Relaxed structures from a DFT study of Ta(NtBu)(NEtMe)3 adsorbed on bare Cu(111)

They can include metastable forms and reference structures, such as a clean host or a free molecule. Learned potentials proposed many of the starting structures, and made any amorphous part.

A slab (C13Cu108H33N4Ta), relaxed in r2SCAN+rVV10 with the first 54 atoms held:
159
Lattice="13.0813 0 0 -6.5407 11.3288 0 0 0 30" pbc="T T F"
Cu 2.907 0 5
Cu 7.267 0 5
Cu 11.628 0 5
Cu 0.727 1.259 5
Cu 5.087 1.259 5
Cu 9.448 1.259 5
Cu -1.454 2.518 5
Cu 2.907 2.518 5
Cu 7.267 2.518 5
Cu 0.727 3.776 5
Cu 5.087 3.776 5
Cu 9.448 3.776 5
Cu -1.454 5.035 5
Cu 2.907 5.035 5
Cu 7.267 5.035 5
Cu -3.634 6.294 5
Cu 0.727 6.294 5
Cu 5.087 6.294 5
Cu -1.454 7.553 5
Cu 2.907 7.553 5
Cu 7.267 7.553 5
Cu -3.634 8.811 5
Cu 0.727 8.811 5
Cu 5.087 8.811 5
Cu -5.814 10.07 5
Cu -1.454 10.07 5
Cu 2.907 10.07 5
Cu 1.454 0 7.056
Cu 5.814 0 7.056
Cu 10.174 0 7.056
Cu -0.727 1.259 7.056
Cu 3.634 1.259 7.056
Cu 7.994 1.259 7.056
Cu 1.454 2.518 7.056
Cu 5.814 2.518 7.056
Cu 10.174 2.518 7.056
Cu -0.727 3.776 7.056
Cu 3.634 3.776 7.056
Cu 7.994 3.776 7.056
Cu -2.907 5.035 7.056
Cu 1.454 5.035 7.056
Cu 5.814 5.035 7.056
Cu -0.727 6.294 7.056
Cu 3.634 6.294 7.056
Cu 7.994 6.294 7.056
Cu -2.907 7.553 7.056
Cu 1.454 7.553 7.056
Cu 5.814 7.553 7.056
Cu -5.087 8.811 7.056
Cu -0.727 8.811 7.056
Cu 3.634 8.811 7.056
Cu -2.907 10.07 7.056
Cu 1.454 10.07 7.056
Cu 5.814 10.07 7.056
Cu 2.171 1.248 9.087
Cu 6.536 1.242 9.092
Cu 10.909 1.272 9.148
Cu -0.032 2.506 9.123
Cu 4.358 2.505 9.095
Cu 8.714 2.504 9.09
Cu 10.906 3.745 9.122
Cu 2.172 3.761 9.083
Cu 6.535 3.767 9.093
Cu 0.004 5.04 9.119
Cu 4.352 5.025 9.091
Cu 8.713 5.027 9.086
Cu -2.189 6.275 9.087
Cu 2.144 6.277 9.146
Cu 6.535 6.284 9.095
Cu 0 7.513 9.142
Cu 4.349 7.537 9.093
Cu 8.711 7.543 9.097
Cu -2.189 8.798 9.089
Cu 2.172 8.796 9.091
Cu 6.529 8.797 9.096
Cu -4.369 10.057 9.094
Cu -0.01 10.054 9.089
Cu 4.35 10.06 9.092
Cu -2.189 11.319 9.092
Cu 2.175 11.313 9.088
Cu 6.53 11.315 9.095
Cu 0.737 1.222 11.107
Cu 5.079 1.236 11.133
Cu 9.419 1.233 11.107
Cu 2.905 2.491 11.117
Cu 7.244 2.496 11.124
Cu 0.742 3.746 11.109
Cu 5.087 3.754 11.131
Cu 9.402 3.777 11.096
Cu -1.473 5.028 11.12
Cu 2.923 4.995 11.113
Cu 7.247 5.024 11.137
Cu 5.08 6.278 11.126
Cu 9.428 6.277 11.131
Cu -1.507 7.548 11.106
Cu 2.905 7.549 11.119
Cu 7.255 7.534 11.142
Cu -3.657 8.797 11.14
Cu 0.721 8.81 11.107
Cu 5.08 8.79 11.137
Cu 7.257 10.042 11.13
Cu -1.468 10.058 11.121
Cu 2.896 10.056 11.133
Cu -3.638 11.303 11.129
Cu 0.711 11.311 11.136
Cu 5.075 11.295 11.121
Cu -1.442 2.547 11.381
Cu 0.69 6.232 11.384
N 11.531 2.571 13.438
H 9.686 3.622 13.39
N 0.652 6.326 13.437
H -1.158 7.438 13.401
H 11.375 0.467 13.473
H 2.36 1.287 13.546
H 3.689 3.519 13.536
H 2.42 7.479 13.452
H -0.065 1.104 13.565
H 9.53 1.871 13.59
H 2.655 5.734 13.556
H 0.302 8.415 13.6
Ta -0.211 4.307 13.762
C 11.999 1.258 13.931
C 10.139 2.745 13.866
H -2.607 5.757 13.885
C 2.032 6.554 13.919
C -0.17 7.459 13.874
N 1.181 3.499 14.499
C 2.361 1.357 14.639
C 3.628 3.497 14.63
H 1.507 0.803 15.025
H 3.274 0.881 15.003
H 4.486 2.931 15.001
H 10.067 2.888 14.951
H 3.701 4.517 15.004
C -2.491 5.662 14.975
H -0.324 7.451 14.959
C 2.327 2.824 15.079
N -1.269 4.942 15.308
H 9.693 5.152 15.338
C 11.96 1.078 15.443
H -2.479 6.679 15.385
C 2.18 6.69 15.43
H 12.428 0.127 15.706
H 3.241 6.736 15.685
H 10.939 1.054 15.826
H 1.716 7.602 15.807
H -0.578 1.882 15.942
H 1.737 5.834 15.941
C 2.239 2.884 16.611
C -0.973 4.933 16.733
H -0.019 4.425 16.867
H 1.325 2.406 16.968
H 3.091 2.359 17.048
H 2.259 3.916 16.963
H -0.84 5.971 17.078
H 10.881 3.227 17.269
H 10.09 4.785 17.549
C -2.038 4.257 17.591
H -1.716 4.242 18.634

A slab (C13Cu108H33N4Ta), relaxed in r2SCAN+rVV10 with the first 54 atoms held:
159
Lattice="13.0813 0 0 -6.5407 11.3288 0 0 0 30" pbc="T T F"
Cu 2.907 0 5
Cu 7.267 0 5
Cu 11.628 0 5
Cu 0.727 1.259 5
Cu 5.087 1.259 5
Cu 9.448 1.259 5
Cu -1.454 2.518 5
Cu 2.907 2.518 5
Cu 7.267 2.518 5
Cu 0.727 3.776 5
Cu 5.087 3.776 5
Cu 9.448 3.776 5
Cu -1.454 5.035 5
Cu 2.907 5.035 5
Cu 7.267 5.035 5
Cu -3.634 6.294 5
Cu 0.727 6.294 5
Cu 5.087 6.294 5
Cu -1.454 7.553 5
Cu 2.907 7.553 5
Cu 7.267 7.553 5
Cu -3.634 8.811 5
Cu 0.727 8.811 5
Cu 5.087 8.811 5
Cu -5.814 10.07 5
Cu -1.454 10.07 5
Cu 2.907 10.07 5
Cu 1.454 0 7.056
Cu 5.814 0 7.056
Cu 10.174 0 7.056
Cu -0.727 1.259 7.056
Cu 3.634 1.259 7.056
Cu 7.994 1.259 7.056
Cu 1.454 2.518 7.056
Cu 5.814 2.518 7.056
Cu 10.174 2.518 7.056
Cu -0.727 3.776 7.056
Cu 3.634 3.776 7.056
Cu 7.994 3.776 7.056
Cu -2.907 5.035 7.056
Cu 1.454 5.035 7.056
Cu 5.814 5.035 7.056
Cu -0.727 6.294 7.056
Cu 3.634 6.294 7.056
Cu 7.994 6.294 7.056
Cu -2.907 7.553 7.056
Cu 1.454 7.553 7.056
Cu 5.814 7.553 7.056
Cu -5.087 8.811 7.056
Cu -0.727 8.811 7.056
Cu 3.634 8.811 7.056
Cu -2.907 10.07 7.056
Cu 1.454 10.07 7.056
Cu 5.814 10.07 7.056
Cu 8.73 0.012 9.149
Cu 2.178 1.246 9.095
Cu 6.534 1.245 9.091
Cu 10.87 1.247 9.122
Cu -0.008 2.502 9.082
Cu 4.355 2.507 9.093
Cu 8.726 2.485 9.123
Cu -2.177 3.781 9.119
Cu 2.171 3.765 9.092
Cu 6.533 3.766 9.086
Cu -0.037 5.018 9.146
Cu 4.355 5.024 9.095
Cu 8.712 5.015 9.088
Cu -2.181 6.254 9.142
Cu 2.168 6.278 9.093
Cu 6.531 6.283 9.097
Cu -0.008 7.537 9.09
Cu 4.349 7.537 9.096
Cu 8.712 7.539 9.089
Cu -2.19 8.795 9.089
Cu 2.17 8.8 9.092
Cu 6.532 8.798 9.093
Cu -4.369 10.06 9.092
Cu -0.005 10.054 9.088
Cu 4.35 10.055 9.094
Cu -2.185 11.312 9.093
Cu 6.533 11.318 9.086
Cu 0.726 1.231 11.117
Cu 5.065 1.237 11.125
Cu -1.436 2.487 11.109
Cu 2.906 2.495 11.132
Cu 7.224 2.516 11.099
Cu 0.741 3.737 11.115
Cu 5.067 3.763 11.138
Cu 9.426 3.764 11.121
Cu 2.899 5.018 11.127
Cu 7.247 5.016 11.132
Cu 0.724 6.288 11.12
Cu 5.075 6.273 11.142
Cu 9.393 6.288 11.103
Cu -1.46 7.55 11.106
Cu 2.899 7.529 11.137
Cu 7.244 7.537 11.139
Cu -3.647 8.799 11.12
Cu 0.715 8.795 11.133
Cu 5.077 8.781 11.129
Cu 2.895 10.033 11.119
Cu 7.264 10.043 11.129
Cu -1.468 10.051 11.136
Cu -3.641 11.306 11.133
Cu 0.699 11.302 11.108
Cu 5.101 11.29 11.104
Cu 9.465 1.283 11.379
Cu -1.495 4.974 11.387
N 9.393 1.274 13.437
H 7.518 2.271 13.414
N -1.57 5.075 13.439
H -3.412 6.134 13.383
H 2.76 10.493 13.446
H 0.284 0.098 13.536
H 0.161 6.281 13.476
H 4.383 11.18 13.537
H 7.415 0.515 13.6
H 1.537 2.373 13.551
H 0.448 4.545 13.578
H -1.982 7.154 13.594
Ta 10.695 3.039 13.764
C 8.001 1.404 13.88
H 8.263 4.424 13.892
C -0.203 5.343 13.937
C -2.428 6.185 13.865
C 3.363 11.298 13.911
N -0.974 2.265 14.5
C 0.273 0.161 14.629
C 1.472 2.338 14.644
H -2.593 6.175 14.949
H 7.935 1.535 14.966
H 2.345 1.796 15.014
H 1.512 3.357 15.029
C 8.383 4.331 14.981
H 5.972 10.907 15.003
H -5.345 11.037 14.999
C 0.189 1.622 15.081
N 9.624 3.644 15.313
H 7.5 3.796 15.345
H 8.367 5.347 15.395
C -0.076 5.477 15.45
C 3.338 11.096 15.42
H 0.98 5.56 15.717
H 3.838 10.156 15.666
H -0.577 6.37 15.826
H 2.321 11.034 15.808
H 10.4 0.581 15.927
H -0.493 4.603 15.952
C 0.092 1.667 16.612
C 9.916 3.631 16.737
H 10.891 3.163 16.87
H 0.958 1.164 17.049
H 12.273 1.159 16.961
H 0.08 2.696 16.972
H 10.002 4.669 17.095
H 8.769 1.865 17.253
H 7.901 3.38 17.541
C 8.879 2.899 17.584
H 9.195 2.891 18.629

A slab (C13Cu108H33N4Ta), relaxed in r2SCAN+rVV10 with the first 54 atoms held:
159
Lattice="13.0813 0 0 -6.5407 11.3288 0 0 0 30" pbc="T T F"
Cu 2.907 0 5
Cu 7.267 0 5
Cu 11.628 0 5
Cu 0.727 1.259 5
Cu 5.087 1.259 5
Cu 9.448 1.259 5
Cu -1.454 2.518 5
Cu 2.907 2.518 5
Cu 7.267 2.518 5
Cu 0.727 3.776 5
Cu 5.087 3.776 5
Cu 9.448 3.776 5
Cu -1.454 5.035 5
Cu 2.907 5.035 5
Cu 7.267 5.035 5
Cu -3.634 6.294 5
Cu 0.727 6.294 5
Cu 5.087 6.294 5
Cu -1.454 7.553 5
Cu 2.907 7.553 5
Cu 7.267 7.553 5
Cu -3.634 8.811 5
Cu 0.727 8.811 5
Cu 5.087 8.811 5
Cu -5.814 10.07 5
Cu -1.454 10.07 5
Cu 2.907 10.07 5
Cu 1.454 0 7.056
Cu 5.814 0 7.056
Cu 10.174 0 7.056
Cu -0.727 1.259 7.056
Cu 3.634 1.259 7.056
Cu 7.994 1.259 7.056
Cu 1.454 2.518 7.056
Cu 5.814 2.518 7.056
Cu 10.174 2.518 7.056
Cu -0.727 3.776 7.056
Cu 3.634 3.776 7.056
Cu 7.994 3.776 7.056
Cu -2.907 5.035 7.056
Cu 1.454 5.035 7.056
Cu 5.814 5.035 7.056
Cu -0.727 6.294 7.056
Cu 3.634 6.294 7.056
Cu 7.994 6.294 7.056
Cu -2.907 7.553 7.056
Cu 1.454 7.553 7.056
Cu 5.814 7.553 7.056
Cu -5.087 8.811 7.056
Cu -0.727 8.811 7.056
Cu 3.634 8.811 7.056
Cu -2.907 10.07 7.056
Cu 1.454 10.07 7.056
Cu 5.814 10.07 7.056
Cu 2.172 1.245 9.098
Cu 6.532 1.248 9.097
Cu 10.893 1.242 9.095
Cu -0.006 2.504 9.102
Cu 4.354 2.507 9.096
Cu 8.712 2.502 9.097
Cu 2.172 3.762 9.102
Cu 6.535 3.763 9.1
Cu 10.893 3.76 9.097
Cu -0.007 5.02 9.11
Cu 4.356 5.021 9.097
Cu 8.713 5.021 9.099
Cu -2.19 6.278 9.099
Cu 2.171 6.279 9.101
Cu 6.536 6.28 9.1
Cu -0.01 7.537 9.1
Cu 4.355 7.538 9.1
Cu 8.714 7.539 9.097
Cu -2.187 8.798 9.106
Cu 2.176 8.798 9.098
Cu 6.537 8.797 9.099
Cu -4.367 10.056 9.101
Cu -0.01 10.056 9.102
Cu 4.355 10.055 9.101
Cu -2.187 11.316 9.104
Cu 2.175 11.315 9.096
Cu 6.535 11.313 9.097
Cu 0.717 1.231 11.138
Cu 5.079 1.245 11.136
Cu 9.438 1.241 11.138
Cu 2.902 2.491 11.134
Cu 7.256 2.498 11.143
Cu 11.613 2.488 11.129
Cu 0.72 3.748 11.145
Cu 5.08 3.756 11.14
Cu 9.428 3.753 11.133
Cu -1.473 5.008 11.13
Cu 2.905 5.015 11.129
Cu 7.257 5.014 11.144
Cu 0.718 6.282 11.15
Cu 5.083 6.27 11.135
Cu 9.431 6.274 11.136
Cu -1.464 7.522 11.14
Cu 2.9 7.529 11.137
Cu 7.258 7.53 11.142
Cu -3.651 8.787 11.14
Cu 0.723 8.786 11.125
Cu 5.084 8.791 11.132
Cu 7.257 10.047 11.143
Cu -1.47 10.053 11.141
Cu 2.899 10.052 11.135
Cu -3.65 11.309 11.14
Cu 0.721 11.319 11.121
Cu 5.08 11.308 11.138
H -1.546 9.971 13.232
H 0.846 3.922 13.252
H -1.429 4.568 13.256
H 2.559 9.704 13.462
H 3.801 7.487 13.615
H 0.158 9.744 13.664
H 2.719 5.424 13.908
H -3.169 8.367 14.018
C -0.847 9.79 14.089
H 3.046 3.737 14.335
C 0.964 4.252 14.32
C -1.314 4.901 14.314
H -2.041 5.708 14.447
H 3.827 10.474 14.432
H 5.881 0.567 14.486
C 2.877 9.935 14.488
C 2.413 4.599 14.556
N 0.041 5.328 14.575
C 4.102 7.763 14.632
H 5.05 8.304 14.564
N -1.165 8.507 14.673
H 0.671 3.367 14.907
H -1.614 4.045 14.937
H 2.124 10.587 14.935
C -2.584 8.36 14.952
C -0.945 10.988 15.025
H 4.261 6.844 15.2
N 1.763 7.941 15.304
C 3.025 8.634 15.284
Ta 0.159 7.177 15.388
H -1.957 11.133 15.406
H -2.794 7.416 15.464
H 2.583 4.907 15.591
H -2.966 9.159 15.598
H -0.269 10.857 15.873
C 3.45 8.973 16.719
H 4.423 9.471 16.718
H -1.835 5.674 16.853
H 2.722 9.639 17.184
N -0.211 6.94 17.324
H 3.525 8.063 17.318
C -1.288 6.05 17.722
H 1.081 8.351 18.125
H -0.922 5.17 18.266
H 2.229 6.146 18.307
H -2.012 6.568 18.365
C 0.533 7.47 18.458
C 1.51 6.469 19.064
H -0.178 7.805 19.227
H 1 5.584 19.448
H 2.061 6.921 19.892

The free adsorbate (C13H33N4Ta), relaxed in r2SCAN+rVV10:
51
C13H33N4Ta
Ta -0.26 0.325 -0.326
C 3.579 -0.567 0.313
C 2.305 -1.369 0.606
C 2.344 -2.692 -0.168
C 2.216 -1.656 2.109
N 1.158 -0.611 0.196
H 3.657 -0.362 -0.757
H 4.468 -1.121 0.625
H 3.556 0.384 0.847
H 3.208 -3.291 0.128
H 2.407 -2.498 -1.241
H 1.438 -3.269 0.025
H 1.304 -2.213 2.332
H 3.073 -2.243 2.445
H 2.195 -0.721 2.671
C 1.78 3.821 -1.087
C 1.662 2.401 -1.632
N 0.33 1.832 -1.497
C -0.645 2.438 -2.387
H 1.501 3.845 -0.032
H 1.139 4.52 -1.626
H 2.808 4.18 -1.179
H 2.359 1.752 -1.101
H 1.957 2.393 -2.694
H -0.309 2.394 -3.432
H -0.85 3.489 -2.144
H -1.599 1.903 -2.339
C -1.646 -3.344 -0.796
C -1.199 -2.259 -1.77
N -1.484 -0.908 -1.308
C -2.884 -0.545 -1.426
H -1.391 -4.335 -1.178
H -2.723 -3.321 -0.627
H -1.147 -3.205 0.166
H -0.123 -2.344 -1.932
H -1.683 -2.415 -2.746
H -3.216 -0.567 -2.474
H -3.543 -1.207 -0.85
H -3.06 0.469 -1.05
C -2.302 -0.23 3.136
C -1.083 0.56 2.668
N -1.187 1.027 1.295
C -2.105 2.14 1.135
H -2.163 -0.577 4.162
H -3.211 0.374 3.112
H -2.454 -1.1 2.495
H -0.196 -0.071 2.742
H -0.924 1.421 3.337
H -1.826 2.981 1.786
H -2.085 2.516 0.107
H -3.145 1.871 1.362

A slab (C13Cu108H33N4Ta), relaxed in rev-vdW-DF2 with the first 54 atoms held:
159
Lattice="13.2553 0 0 -6.6277 11.4794 0 0 0 30.399" pbc="T T F"
Cu 2.946 0 5.066
Cu 7.364 0 5.066
Cu 11.783 0 5.066
Cu 0.737 1.276 5.066
Cu 5.155 1.276 5.066
Cu 9.574 1.276 5.066
Cu -1.473 2.551 5.066
Cu 2.946 2.551 5.066
Cu 7.364 2.551 5.066
Cu 0.737 3.826 5.066
Cu 5.155 3.826 5.066
Cu 9.574 3.826 5.066
Cu -1.473 5.102 5.066
Cu 2.946 5.102 5.066
Cu 7.364 5.102 5.066
Cu -3.682 6.378 5.066
Cu 0.737 6.378 5.066
Cu 5.155 6.378 5.066
Cu -1.473 7.654 5.066
Cu 2.946 7.654 5.066
Cu 7.364 7.654 5.066
Cu -3.682 8.928 5.066
Cu 0.737 8.928 5.066
Cu 5.155 8.928 5.066
Cu -5.891 10.204 5.066
Cu -1.473 10.204 5.066
Cu 2.946 10.204 5.066
Cu 1.473 0 7.15
Cu 5.891 0 7.15
Cu 10.309 0 7.15
Cu -0.737 1.276 7.15
Cu 3.682 1.276 7.15
Cu 8.1 1.276 7.15
Cu 1.473 2.551 7.15
Cu 5.891 2.551 7.15
Cu 10.309 2.551 7.15
Cu -0.737 3.826 7.15
Cu 3.682 3.826 7.15
Cu 8.1 3.826 7.15
Cu -2.946 5.102 7.15
Cu 1.473 5.102 7.15
Cu 5.891 5.102 7.15
Cu -0.737 6.378 7.15
Cu 3.682 6.378 7.15
Cu 8.1 6.378 7.15
Cu -2.946 7.654 7.15
Cu 1.473 7.654 7.15
Cu 5.891 7.654 7.15
Cu -5.155 8.928 7.15
Cu -0.737 8.928 7.15
Cu 3.682 8.928 7.15
Cu -2.946 10.204 7.15
Cu 1.473 10.204 7.15
Cu 5.891 10.204 7.15
Cu 2.2 1.26 9.203
Cu 6.622 1.255 9.213
Cu -0.033 2.538 9.246
Cu 4.414 2.534 9.213
Cu 8.829 2.533 9.208
Cu 2.196 3.807 9.203
Cu 6.621 3.812 9.213
Cu 11.053 3.791 9.246
Cu 0.002 5.102 9.248
Cu 4.408 5.087 9.209
Cu 8.827 5.09 9.204
Cu -2.218 6.35 9.208
Cu 6.62 6.362 9.215
Cu 4.406 7.633 9.211
Cu 8.827 7.638 9.217
Cu -2.219 8.911 9.207
Cu 2.2 8.909 9.208
Cu 6.615 8.909 9.216
Cu -4.429 10.185 9.213
Cu -0.011 10.184 9.208
Cu 4.406 10.188 9.209
Cu -2.219 11.465 9.211
Cu 2.203 11.459 9.207
Cu 6.616 11.461 9.212
Cu 11.055 1.288 9.268
Cu 2.169 6.355 9.265
Cu -0.001 7.606 9.261
Cu 0.747 1.23 11.25
Cu 9.526 3.82 11.241
Cu -1.528 7.639 11.246
Cu 5.144 1.245 11.282
Cu 9.545 1.244 11.252
Cu 2.942 2.516 11.264
Cu 7.341 2.522 11.276
Cu 0.752 3.787 11.274
Cu 5.152 3.796 11.279
Cu -1.496 5.086 11.285
Cu 2.959 5.054 11.259
Cu 7.341 5.082 11.289
Cu 5.144 6.353 11.277
Cu 9.552 6.351 11.283
Cu 2.94 7.642 11.261
Cu 7.349 7.625 11.292
Cu -3.707 8.906 11.29
Cu 0.728 8.916 11.251
Cu 5.144 8.899 11.287
Cu -1.488 10.182 11.272
Cu 2.931 10.181 11.284
Cu 7.351 10.168 11.28
Cu -3.688 11.445 11.277
Cu 5.139 11.437 11.261
Cu 0.719 11.453 11.287
Cu -1.457 2.576 11.551
Cu 0.697 6.302 11.559
H 11.599 0.479 13.628
N 11.732 2.596 13.639
H 9.865 3.628 13.599
N 0.659 6.379 13.639
H -1.169 7.48 13.591
H 2.422 7.556 13.638
H -0.012 1.138 13.732
H 2.44 1.343 13.739
H 9.732 1.863 13.791
H 3.747 3.594 13.757
H 2.678 5.803 13.75
H 0.293 8.477 13.789
Ta -0.187 4.345 13.966
C 12.218 1.273 14.107
C 10.335 2.75 14.074
H -2.611 5.766 14.099
C 2.044 6.623 14.116
C -0.176 7.512 14.07
N 1.218 3.543 14.71
C 2.428 1.405 14.84
C 3.674 3.565 14.857
H 1.572 0.831 15.216
H 3.35 0.934 15.213
H 10.263 2.882 15.168
H 4.541 3.002 15.236
H 3.737 4.591 15.241
C -2.484 5.679 15.196
H -0.331 7.511 15.164
C 2.372 2.874 15.294
N -1.245 4.977 15.527
C 12.181 1.052 15.618
H 9.877 5.157 15.575
H -2.482 6.707 15.603
C 2.203 6.773 15.63
H 12.653 0.086 15.853
H 3.274 6.85 15.873
H 11.153 1.016 16.006
H 1.716 7.681 16.011
H -0.525 1.845 16.145
H 1.789 5.903 16.159
C 2.271 2.92 16.831
C -0.941 4.977 16.954
H 0.052 4.529 17.084
H 1.351 2.431 17.181
H 2.283 3.958 17.195
H 3.13 2.393 17.274
H -0.872 6.028 17.306
H 11.21 3.18 17.504
C -1.957 4.229 17.82
H 10.301 4.688 17.777
H -1.631 4.245 18.87

A slab (C13Cu108H33N4Ta), relaxed in vdW-DF2 with the first 54 atoms held:
159
Lattice="13.7917 0 0 -6.8958 11.9439 0 0 0 31.629" pbc="T T F"
Cu 3.065 0 5.271
Cu 7.662 0 5.271
Cu 12.259 0 5.271
Cu 0.766 1.327 5.271
Cu 5.363 1.327 5.271
Cu 9.961 1.327 5.271
Cu -1.533 2.655 5.271
Cu 3.065 2.655 5.271
Cu 7.662 2.655 5.271
Cu 0.767 3.981 5.271
Cu 5.363 3.981 5.271
Cu 9.961 3.981 5.271
Cu -1.533 5.308 5.271
Cu 3.065 5.308 5.271
Cu 7.662 5.308 5.271
Cu -3.831 6.636 5.271
Cu 0.766 6.636 5.271
Cu 5.363 6.636 5.271
Cu -1.533 7.963 5.271
Cu 3.065 7.963 5.271
Cu 7.662 7.963 5.271
Cu -3.831 9.289 5.271
Cu 0.767 9.289 5.271
Cu 5.363 9.289 5.271
Cu -6.13 10.617 5.271
Cu -1.533 10.617 5.271
Cu 3.065 10.617 5.271
Cu 1.533 0 7.439
Cu 6.13 0 7.439
Cu 10.726 0 7.439
Cu -0.766 1.327 7.439
Cu 3.831 1.327 7.439
Cu 8.428 1.327 7.439
Cu 1.533 2.655 7.439
Cu 6.13 2.655 7.439
Cu 10.726 2.655 7.439
Cu -0.766 3.981 7.439
Cu 3.831 3.981 7.439
Cu 8.428 3.981 7.439
Cu -3.065 5.308 7.439
Cu 1.533 5.308 7.439
Cu 6.13 5.308 7.439
Cu -0.767 6.636 7.439
Cu 3.831 6.636 7.439
Cu 8.428 6.636 7.439
Cu -3.065 7.963 7.439
Cu 1.533 7.963 7.439
Cu 6.13 7.963 7.439
Cu -5.363 9.289 7.439
Cu -0.767 9.289 7.439
Cu 3.831 9.289 7.439
Cu -3.065 10.617 7.439
Cu 1.533 10.617 7.439
Cu 6.13 10.617 7.439
Cu 2.284 1.302 9.568
Cu 6.884 1.297 9.584
Cu 11.501 1.34 9.646
Cu -0.043 2.638 9.633
Cu 4.586 2.629 9.581
Cu 9.181 2.626 9.574
Cu 11.5 3.934 9.628
Cu 2.267 3.951 9.578
Cu 6.883 3.956 9.582
Cu -0.004 5.297 9.643
Cu 4.581 5.284 9.574
Cu 9.177 5.29 9.569
Cu -2.312 6.589 9.578
Cu 2.243 6.6 9.64
Cu 6.88 6.61 9.586
Cu -0.006 7.896 9.636
Cu 4.58 7.931 9.578
Cu 9.179 7.937 9.587
Cu -2.315 9.265 9.571
Cu 2.281 9.259 9.573
Cu 6.876 9.262 9.587
Cu -4.616 10.587 9.582
Cu -0.019 10.586 9.575
Cu 4.576 10.59 9.575
Cu -2.314 11.918 9.581
Cu 2.286 11.912 9.574
Cu 6.876 11.917 9.577
Cu 0.771 1.258 11.697
Cu 5.343 1.281 11.745
Cu 9.923 1.28 11.702
Cu 3.052 2.601 11.715
Cu 7.63 2.608 11.739
Cu 5.352 3.933 11.739
Cu 9.895 3.962 11.684
Cu 3.075 5.243 11.703
Cu 5.34 6.596 11.74
Cu 9.925 6.594 11.748
Cu -1.607 7.936 11.685
Cu 3.047 7.937 11.706
Cu 5.341 9.244 11.749
Cu 0.748 9.26 11.7
Cu -1.557 10.578 11.733
Cu 3.04 10.578 11.743
Cu 7.636 10.566 11.743
Cu -3.845 11.892 11.737
Cu 0.739 11.901 11.748
Cu 5.335 11.885 11.706
Cu 0.772 3.923 11.787
Cu -1.573 5.278 11.773
Cu 7.625 5.274 11.751
Cu 7.636 7.92 11.754
Cu -3.87 9.253 11.752
Cu -1.515 2.678 12.104
Cu 0.711 6.523 12.108
H -1.209 7.628 14.237
H 12.073 0.613 14.295
N -1.555 2.735 14.316
H 10.373 3.786 14.265
N 0.638 6.547 14.305
H 2.389 7.756 14.305
H -0.076 1.23 14.4
H 2.48 1.46 14.412
H 10.213 2.035 14.419
H 3.792 3.732 14.44
H 2.68 6.026 14.424
H 0.222 8.648 14.403
C 10.811 2.901 14.73
Ta -0.19 4.482 14.701
C -0.228 7.695 14.71
C 12.704 1.377 14.773
C 2.039 6.829 14.783
H -2.679 5.935 14.955
N 1.247 3.669 15.407
C 2.473 1.512 15.503
C 3.727 3.699 15.53
H 10.719 3.008 15.816
H -0.375 7.724 15.795
H 1.62 0.944 15.875
H 3.386 1.036 15.871
H 4.595 3.149 15.904
H 3.778 4.718 15.914
C 2.422 2.989 15.98
C -2.509 5.833 16.032
C 12.671 1.128 16.296
N -1.238 5.117 16.305
C 2.211 6.991 16.309
H 10.419 5.303 16.444
H 13.101 0.143 16.502
H -2.485 6.843 16.458
H 3.275 7.113 16.532
H 11.653 1.128 16.689
H 1.695 7.874 16.688
H -0.538 1.876 16.835
H 1.846 6.116 16.849
C 2.332 3.022 17.53
C -0.889 5.103 17.742
H 0.115 4.694 17.837
H 1.419 2.534 17.879
H 2.344 4.049 17.9
H 3.188 2.496 17.962
H -0.855 6.141 18.108
H 11.883 3.252 18.297
C -1.856 4.29 18.63
H 10.927 4.706 18.623
H -1.5 4.302 19.663

The free adsorbate (C13H33N4Ta), relaxed in rev-vdW-DF2:
51
C13H33N4Ta
Ta -0.426 0.498 0.181
C 0.267 -3.522 0.366
C 1.166 -2.282 0.515
C 1.751 -2.239 1.939
C 2.309 -2.353 -0.514
N 0.379 -1.101 0.279
H -0.553 -3.489 1.098
H 0.841 -4.447 0.528
H -0.173 -3.553 -0.642
H 2.342 -3.144 2.152
H 0.94 -2.167 2.678
H 2.403 -1.361 2.058
H 2.964 -1.474 -0.424
H 2.918 -3.257 -0.361
H 1.902 -2.376 -1.535
C -3.499 -1.898 -0.43
C -3.033 -1.097 0.787
N -2.372 0.161 0.446
C -3.297 1.209 0.029
H -2.636 -2.151 -1.064
H -4.223 -1.337 -1.039
H -3.984 -2.833 -0.114
H -2.328 -1.704 1.372
H -3.898 -0.88 1.446
H -4.016 1.445 0.837
H -3.875 0.936 -0.872
H -2.756 2.14 -0.207
C 2.58 1.767 0.838
C 1.581 2.139 1.924
N 0.199 1.838 1.568
C -0.722 2.409 2.543
H 3.605 1.995 1.166
H 2.382 2.325 -0.09
H 2.531 0.692 0.605
H 1.849 1.625 2.873
H 1.664 3.226 2.135
H -0.628 3.512 2.581
H -1.764 2.162 2.297
H -0.523 2.028 3.565
C 1.942 0.754 -3.116
C 0.474 0.459 -2.803
N -0.053 1.202 -1.659
C -0.298 2.608 -1.954
H 2.274 0.167 -3.985
H 2.108 1.815 -3.35
H 2.576 0.487 -2.258
H 0.357 -0.615 -2.595
H -0.145 0.683 -3.697
H -1.035 2.728 -2.772
H -0.689 3.13 -1.066
H 0.623 3.142 -2.253
